Relaxed structures: amorphous Si25Ti13Al5Te57 oxide

A learned potential made each cell by melting and quenching, and DFT then relaxed it at 0 K.

A cell of the glass, with its volume free (Al2O65Si8Te19Ti4), relaxed in r2SCAN+rVV10:
98
Lattice="11.3911 0 0 0 11.3911 0 0 0 11.3911" pbc="T T T"
Te 4.783 9.926 0.138
O 4.588 8.032 0.49
Te 2.968 3.078 0.604
O 8.758 3.351 0.819
O 1.122 3.567 1.066
O 9.161 7.727 1.062
O 6.176 3.049 1.229
Te 2.334 6.874 1.508
O 6.752 9.214 1.471
Te 8.616 9.5 1.512
O 1.341 8.705 1.681
Te 10.052 2.4 1.947
O 4.241 10.276 1.973
O 5.827 5.695 2.149
O 0.619 6.224 2.117
O 2.806 1.859 2.206
O 2.882 5.041 2.154
O 10.434 4.19 2.504
O 1.073 11.209 2.47
Te 6.709 4.177 2.692
Te 0.972 4.445 2.861
Si 1.659 1.203 3.165
O 8.703 2.085 3.182
O 3.067 7.496 3.154
Te 1.648 9.581 3.33
Ti 5.599 9.995 3.277
O 6.971 11.144 3.299
O 0.418 2.223 3.364
O 8.784 8.816 3.37
O 5.318 3.513 3.846
O 5.721 8.199 3.8
Al 8.179 0.687 4.123
O 11.351 9.167 4.052
Te 4.725 6.705 4.237
Si 9.787 9.534 4.417
O 9.615 11.131 4.395
O 2.184 0.705 4.622
O 4.659 10.553 4.722
O 6.584 5.99 5.204
Si 4.879 3.223 5.396
O 7.557 1.459 5.54
O 4.505 1.686 5.588
O 3.56 4.173 5.719
Ti 3.515 0.116 5.763
O 3.866 7.483 5.752
O 9.484 9.014 5.912
O 8.441 3.995 6.141
O 2.525 9.825 6.138
O 0.312 7.249 6.231
O 9.988 1.98 6.474
Si 8.403 2.391 6.526
O 5.943 3.665 6.542
O 8.908 6.512 6.726
Te 7.177 5.28 6.819
Si 3.428 8.655 6.811
Te 11.122 5.505 6.985
Si 8.776 8.118 7.057
O 1.513 4.824 7.246
Te 11.052 0.619 7.258
Si 3.038 4.355 7.259
O 7.254 8.47 7.288
O 4.673 9.246 7.579
O 3.459 0.448 7.708
O 0.903 1.955 7.653
Te 0.552 8.38 7.836
O 2.439 7.895 7.91
O 7.799 2.086 8.023
O 3.981 5.497 8.007
Te 6.027 1.338 8.198
O 3.234 3.034 8.152
Al 6.199 9.321 8.335
O 10.089 4.39 8.409
O 9.689 8.463 8.375
O 0.127 6.608 8.595
O 9.818 0.383 8.677
Ti 2.418 1.482 8.718
O 6.588 11.013 8.658
O 1.175 11.335 9.109
Te 3.541 6.225 9.712
O 6.016 8.502 9.905
O 5.848 1.975 9.98
O 7.903 3.868 9.964
O 8.072 6.684 10.01
O 0.602 8.855 10.054
Si 9.776 0.9 10.238
O 10.444 2.43 10.216
Te 9.755 4.224 10.25
O 5.343 5.806 10.31
Te 9.581 7.815 10.425
O 2.695 4.777 10.492
O 3.194 9.986 10.542
O 2.453 1.806 10.665
O 8.639 9.417 10.691
Te 1.153 10.499 10.819
O 8.291 1.064 10.889
Ti 7.242 2.577 11.127
O 10.688 11.334 11.147
Te 6.402 7.165 11.223

A cell of the glass, with its volume free (Al2O67Si9Te19Ti4), relaxed in r2SCAN+rVV10:
101
Lattice="11.4627 0 0 0 11.4627 0 0 0 11.4627" pbc="T T T"
Te 4.096 5.255 0.102
O 4.331 10.493 0.086
O 2.505 7.105 0.208
Te 0.677 7.556 0.348
O 9.369 1.855 0.489
O 0.144 5.5 0.533
Te 7.596 7.583 0.536
Te 1.148 3.929 0.601
O 1.26 9.549 0.615
Te 8.055 3.231 0.821
O 6.204 8.723 0.884
Si 9.185 10.26 1.168
O 9.028 8.603 1.334
Ti 5.92 10.783 1.341
O 5.466 1.135 1.476
Te 0.989 11.132 1.648
O 7.821 10.923 1.717
O 0.199 2.758 1.765
O 4.647 6.472 1.8
O 10.563 10.673 1.921
Te 3.67 8.097 2.188
O 9.017 3.931 2.28
O 5.35 3.859 2.423
O 2.847 2.03 2.639
O 1.83 4.529 2.604
O 7.11 6.271 2.569
Ti 4.654 2.129 2.716
O 2.019 7.23 2.774
O 5.351 10.248 2.882
O 2.057 10.164 3.043
Ti 1.187 2.511 3.342
O 0.61 0.817 3.504
Te 5.667 5.427 3.495
Si 1.596 5.845 3.551
Te 8.845 5.401 3.662
O 4.531 8.015 3.842
O 0.036 5.846 4.02
O 5.043 1.273 4.275
O 7.245 4.428 4.256
O 8.68 8.986 4.477
Te 8.414 11.061 4.484
Al 5.338 9.526 4.606
O 8.155 1.608 4.814
O 9.735 4.167 4.919
O 2.438 5.706 4.896
Te 2.034 10.616 4.926
O 0.784 3.216 5.058
O 4.092 3.444 5.099
O 6.72 10.699 5.114
O 1.163 8.919 5.164
O 3.782 10.163 5.263
O 8.286 6.424 5.478
Si 4.683 2.048 5.648
Te 11.358 4.719 5.794
Al 3.549 4.9 5.904
O 6.005 8.38 5.89
O 4.923 5.929 6.104
Te 8.492 8.13 6.147
O 9.476 10.926 6.161
Te 7.836 2.71 6.297
O 10.447 7.84 6.344
O 3.636 1.223 6.601
O 5.996 2.296 6.573
Si 0.403 8.571 6.586
Si 5.254 7.303 6.853
O 10.394 3.758 7.348
O 0.362 10.007 7.331
O 2.863 4.413 7.416
O 1.31 7.505 7.409
O 8.182 1.267 7.523
O 3.936 7.955 7.564
Si 9.218 0.044 7.659
O 6.351 7.001 8.045
Si 3.423 0.967 8.198
O 7.931 4.671 8.309
O 1.888 0.448 8.418
O 5.262 4.492 8.528
O 8.499 10.305 8.496
O 10.543 0.438 8.598
Si 3.704 3.965 8.699
O 4.495 11.355 8.781
Te 2.521 7.45 8.886
O 3.681 2.363 8.951
Te 9.672 4.415 9.052
Te 0.627 10.715 9.203
O 9.293 2.612 9.37
O 2.763 9.287 9.448
Te 6.459 5.658 9.456
O 0.578 7.695 9.934
Te 4.809 9.839 9.88
O 3.018 4.644 9.99
Si 8.066 10.028 10.024
O 7.972 8.405 10.241
O 4.771 6.644 10.396
O 6.666 10.738 10.432
Ti 10.482 1.745 10.501
O 0.023 3.25 10.559
O 0.415 0.534 10.751
O 9.277 10.562 11.008
O 8.621 4.541 11.087
O 5.755 4.413 11.159

A cell of the glass, with its volume free (Al2O67Si8Te19Ti5), relaxed in r2SCAN+rVV10:
101
Lattice="11.4414 0 0 0 11.4414 0 0 0 11.4414" pbc="T T T"
Te 5.71 11.005 0.058
O 2.956 2.087 0.282
Ti 9.715 8.016 0.304
O 3.706 10.153 0.251
O 1.209 0.074 0.356
Si 8.824 0.443 0.404
Si 1.382 1.671 0.397
O 9.75 1.758 0.406
Te 0.696 5.56 0.42
Te 6.308 7 0.351
O 10.81 4.154 0.52
Te 2.006 9.825 0.875
O 4.518 6.172 0.987
O 10.778 6.717 1.008
Te 4.245 2.946 1.385
O 10.721 9.406 1.423
O 5.43 1.417 1.57
O 2.23 7.495 1.752
O 0.889 2.293 1.858
O 8.679 11.147 1.876
O 7.099 6.071 2.023
Te 7.52 3.892 2.058
O 8.585 8.222 2.142
Te 10.73 3.166 2.444
O 2.981 4.549 2.503
O 4.906 8.453 2.519
Te 3.732 6.793 2.579
O 7.812 2.138 2.821
Te 9.663 9.856 2.882
O 3.51 2.171 2.952
Al 6.417 1.021 3.053
O 5.836 3.951 3.056
O 0.243 4.661 3.143
O 6.177 10.738 3.159
Ti 8.34 6.725 3.34
O 8.653 4.704 3.35
O 11.147 11.196 3.388
Si 5.078 9.659 3.611
O 3.55 10.261 3.78
O 10.041 6.809 4.02
Te 2.531 3.497 4.058
O 11.031 2.364 4.319
O 1.886 0.76 4.499
O 5.848 1.712 4.546
Si 5.646 3.281 4.597
Ti 0.032 5.929 4.724
O 7.31 7.192 4.767
Te 11.43 0.675 5.023
O 4.165 3.754 5.003
O 2.238 5.452 4.98
Si 2.73 10.899 5.026
O 5.52 9.071 5.061
O 9.146 0.329 5.417
O 6.713 4.065 5.553
O 4.832 6.594 5.604
O 0.718 7.337 5.605
Si 6.058 7.679 5.705
O 1.611 9.963 5.715
O 10.9 4.945 6.108
O 3.858 11.289 6.122
Te 8.35 3.3 6.176
O 10.324 9.426 6.199
Te 8.648 10.242 6.339
Te 3.082 6.29 6.501
Al 0.524 8.829 6.457
O 2.18 2.549 6.862
O 7.439 1.926 7.094
O 6.548 8.012 7.222
O 4.02 4.846 7.356
O 8.515 4.566 7.509
O 1.62 5.226 7.729
O 5.827 11.375 7.841
O 4.582 2.094 7.98
Te 3.939 11.251 8.017
Te 11.201 5.477 8.055
O 0.861 8.398 8.115
Te 2.972 3.429 8.219
O 4.14 9.332 8.237
O 8.811 10.649 8.189
O 10.978 3.761 8.695
Te 6.355 1.728 8.751
Ti 5.746 8.645 8.824
O 6.16 3.778 8.962
O 11.362 10.594 9.066
O 9.84 1.383 9.175
Si 9.889 11.222 9.296
Te 7.478 5.035 9.417
Si 0.375 9.065 9.491
O 5.521 7.207 9.81
O 0.573 5.898 10.057
O 10.519 8.336 10.138
O 6.379 9.776 10.118
O 4.907 0.682 10.225
Ti 10.313 2.817 10.241
O 8.667 3.817 10.224
O 0.665 2.331 10.572
O 1.545 9.053 10.633
O 9.399 10.769 10.786
O 6.511 5.201 11.141
O 8.253 7.213 11.091
O 7.33 0.765 11.329

A cell of the glass, with its volume free (Al2O65Si8Te19Ti4), relaxed in r2SCAN+rVV10:
98
Lattice="11.3757 0 0 0 11.3757 0 0 0 11.3757" pbc="T T T"
Te 11.141 0.138 0.083
O 6.548 3.092 0.088
Te 3.353 5.361 0.152
O 6.117 9.17 0.156
Te 7.681 8.119 0.278
Te 8.408 2.535 0.394
O 4.139 11.004 0.545
Te 1.595 8.773 0.611
O 1.492 0.241 0.815
O 1.138 6.954 0.756
O 10.489 5.227 1.245
Al 4.097 2.366 1.338
Ti 4.62 9.408 1.277
O 8.339 0.848 1.379
O 4.022 4.183 1.45
O 2.813 8.84 2.048
O 0.206 9.406 2.021
O 10.826 0.757 2.092
O 5.471 1.679 2.145
O 5.115 7.537 2.054
O 2.649 2.083 2.258
O 8.148 3.175 2.302
Ti 1.336 1.048 2.711
Al 9.716 5.847 2.7
O 9.792 7.576 2.708
O 5.318 10.33 2.697
Te 6.731 4.422 2.763
O 9.145 10.138 2.919
O 7.982 5.761 2.966
Si 10.367 9.016 2.996
Te 9.069 0.674 3.141
Si 5.689 0.459 3.179
Te 3.929 6.781 3.261
O 7.209 0.407 3.788
O 0.479 2.42 3.805
Te 0.821 4.268 3.914
O 10.449 4.856 3.974
O 2.125 11.332 3.995
O 5.37 5.829 4.076
O 4.712 0.802 4.434
O 1.189 6.89 4.394
O 6.61 3.721 4.517
O 3.791 8.09 4.612
O 10.825 9.14 4.603
Si 3.342 0.235 5.046
O 6.12 9.031 5.18
Te 1.129 8.487 5.251
Ti 5.395 4.635 5.677
O 3.548 5.113 5.724
O 1.002 4.302 5.808
Si 4.61 8.906 5.781
Te 7.788 9.513 5.941
O 3.735 10.271 5.887
O 2.824 1.4 6.054
O 9.498 1.097 6.33
Te 7.738 1.801 6.421
O 5.005 3.015 6.53
Si 2.306 4.762 6.69
O 7.081 11.028 6.768
O 6.442 5.409 6.919
O 8.347 3.582 6.963
O 0.341 7.949 6.958
Si 3.681 2.263 7.132
O 4.579 8.068 7.133
O 7.731 8.417 7.42
O 2.68 3.475 7.628
O 1.96 5.967 7.693
Te 10.858 0.452 7.797
Si 7.705 4.818 7.8
O 8.869 5.94 8.022
Si 1.227 7.32 8.215
O 4.133 1.345 8.334
O 7.321 1.589 8.273
O 10.675 2.275 8.394
O 9.435 10.86 8.506
O 2.386 8.429 8.561
Te 9.078 7.577 8.976
O 4.717 10.008 9.029
Te 4.232 8.213 9.108
O 7.149 4.366 9.265
Te 7.443 11.285 9.303
O 0.322 7.032 9.482
O 0.527 0.271 9.551
Te 0.579 2.904 9.748
Te 5.629 3.185 9.753
O 7.316 7.508 9.817
O 10.842 4.377 9.908
Te 3.893 0.28 10.102
O 5.816 0.699 10.188
O 4.593 4.82 10.156
O 8.464 1.096 10.385
O 9.523 6.701 10.721
O 3.965 2.195 10.949
O 3.463 8.486 11.031
O 8.802 9.405 10.958
O 1.735 4.571 11.05
Ti 11.17 5.866 11.089
O 11.066 2.097 11.276

A cell of the glass, with its volume free (O66Si9Te19Ti5), relaxed in r2SCAN+rVV10:
99
Lattice="11.2872 0 0 0 11.2872 0 0 0 11.2872" pbc="T T T"
O 8.328 11.03 0.056
O 8.1 6.838 0.166
O 11.101 10.221 0.177
O 6.668 9.1 0.256
O 1.419 5.317 0.358
O 8.34 2.956 0.521
O 3.713 3.673 0.505
Ti 8.287 4.75 0.513
Si 1.369 10.567 0.591
Si 0.061 6.192 0.673
Te 9.417 9.512 0.727
O 3.68 1.007 0.818
O 10.085 5.262 1.185
Te 2.313 2.125 1.438
Te 9.477 1.648 1.457
O 5.528 7.137 1.478
Te 4.006 8.713 1.473
O 2.025 9.349 1.475
O 1.141 0.586 1.559
O 0.246 7.365 1.772
O 3.057 7.066 2.185
O 7.792 5.054 2.308
O 9.345 10.946 2.319
Te 4.208 5.562 2.555
O 6.392 10.878 2.63
O 7.992 1.716 2.714
O 10.384 2.768 2.728
Te 5.112 1.298 3.16
Ti 1.193 8.235 3.187
Te 9.055 6.107 3.259
O 3.812 11.222 3.345
Te 7.832 0.097 3.746
O 2.944 4.765 3.765
O 0.073 9.47 3.846
O 4.998 6.458 4.003
O 1.248 2.829 4.105
O 2.727 9.008 4.061
O 3.899 2.355 4.329
O 9.851 4.786 4.281
O 0.993 6.817 4.307
O 10.486 0.818 4.398
O 7.577 6.603 4.467
Si 2.675 3.371 4.619
Si 3.062 10.478 4.597
O 6.243 1.069 4.669
Te 10.575 2.854 4.663
O 6.31 4.261 4.865
Si 6.202 5.86 4.936
O 1.721 0.058 4.971
O 8.548 2.357 5.351
O 10.063 7.184 5.548
Te 0.007 10.763 5.455
Si 0.337 6.811 5.78
O 3.981 10.583 5.896
O 2.614 3.624 6.23
Te 7.173 3.163 6.391
O 5.79 6.407 6.417
O 0.708 5.413 6.536
O 1.125 8.015 6.591
O 11.26 1.186 6.934
O 8.189 4.739 6.855
Te 8.498 7.243 6.916
O 8.776 9.248 6.901
O 6.094 9.614 6.96
Si 2.025 4.748 7.229
O 3.191 5.904 7.338
Si 4.548 9.997 7.281
Te 7.726 10.679 7.547
O 3.638 8.643 7.648
O 1.285 10.285 7.822
O 10.009 6.938 8.042
Te 4.939 6.09 8.114
O 8.143 2.625 8.213
O 5.628 4.327 8.257
Te 1.807 8.593 8.255
Te 9.573 3.842 8.392
O 4.328 10.998 8.522
O 9.448 11.162 8.561
O 1.618 4.259 8.722
Te 11.097 0.734 8.761
O 7.612 7.161 8.771
O 7.094 10.078 9.192
O 10.432 2.417 9.466
O 3.768 2.212 9.597
Ti 9.283 7.095 9.775
O 8.996 4.902 9.875
O 3.941 5.042 9.883
Ti 3.908 0.494 10.154
O 9.31 8.87 10.206
Te 5.169 3.583 10.315
Ti 2.226 4.195 10.484
O 10.956 6.816 10.532
O 2.237 10.846 10.538
Si 6.879 10.51 10.737
O 5.675 0.266 10.825
Te 6.267 7.208 10.982
O 3.942 8.39 10.965
O 1.426 2.623 11.127
O 6.383 5.017 11.205

A cell of the glass, with its volume free (Al2O65Si8Te19Ti4), relaxed in r2SCAN+rVV10:
98
Lattice="11.3321 0 0 0 11.3321 0 0 0 11.3321" pbc="T T T"
Te 9.82 0.784 0.098
O 3.296 7.784 0.114
O 7.706 8.158 0.103
O 0.348 1.134 0.233
O 4.7 0.514 0.287
O 6.813 2.455 0.416
O 7.273 11.023 0.403
Si 1.828 8.417 0.547
O 0.181 4.897 0.633
O 0.612 7.376 0.577
O 10.023 2.939 0.722
O 6.468 5.755 0.782
O 9.143 5.977 0.795
O 1.854 3.01 0.953
Si 7.725 6.745 0.972
Te 6.202 0.967 1.352
Te 2.095 1.297 1.728
Ti 9.837 4.408 1.72
O 5.947 9.242 1.881
O 9.799 0.231 2.037
O 2.047 9.056 2.038
O 3.763 2.018 2.544
O 8.198 4.172 2.591
O 7.68 7.288 2.567
Te 7.628 9.229 2.811
O 0.927 1.571 3.143
O 10.889 4.43 3.235
Te 3.491 8.832 3.348
O 5.75 3.354 3.441
O 10.012 8.904 3.445
O 3.269 4.458 3.491
Te 6.776 4.99 3.512
O 2.587 7.023 3.635
Si 4.139 3.093 3.691
O 3.108 10.801 3.659
Te 10.366 0.28 3.844
O 8.579 11.264 4.33
O 9.993 2.093 4.38
O 6.733 9.432 4.474
Te 0.11 3.42 4.71
Te 10.852 7.865 4.691
O 9.573 6.538 4.823
Te 3.033 5.756 4.972
O 5.405 6.792 5.003
O 3.923 2.594 5.211
O 7.553 4.717 5.177
O 3.02 8.999 5.236
O 1.196 5.312 5.261
Si 2.878 10.675 5.317
Al 7.228 10.933 5.366
O 6.339 1.093 5.514
O 1.398 11.084 5.799
O 10.237 4.16 6.038
O 10.184 8.986 6.196
O 4.057 11.299 6.187
Ti 8.895 5.424 6.305
Ti 4.943 1.662 6.431
O 7.724 7.224 6.634
Te 5.864 7.404 6.676
O 2.451 6.887 7.003
O 7.328 10.424 7.023
Al 0.614 0.403 7.193
O 10.159 0.444 7.156
O 0.857 2.167 7.249
O 5.792 3.09 7.4
O 5.542 5.742 7.638
O 9.965 6.609 7.604
O 7.994 4.606 7.709
Te 1.162 5.724 7.656
O 2.441 4.28 7.775
O 3.395 1.812 7.901
Te 9.446 8.387 7.85
Te 9.429 1.965 8.001
Si 6.423 4.391 8.08
Si 2.059 2.743 8.163
Si 6.991 11.067 8.455
O 5.489 0.416 8.573
O 1.036 10.999 8.695
O 8.027 0.953 8.823
O 11.12 8.678 8.833
O 7.178 9.8 9.448
O 1.488 6.435 9.536
O 10.377 1.906 9.61
O 11.318 4.376 9.599
Te 3.944 1.031 9.69
O 1.842 2.483 9.739
O 6.532 4.394 9.739
Te 3.839 7.037 9.744
Si 0.337 9.985 9.711
O 4.577 2.723 10.027
O 5.626 7.599 9.961
O 4.011 5.314 10.429
O 10.323 10.443 10.524
Te 11.13 6.149 10.575
O 1.505 9.559 10.769
Ti 0.473 3.107 10.964
Te 6.186 9.312 11.06
Te 5.427 4.124 11.234
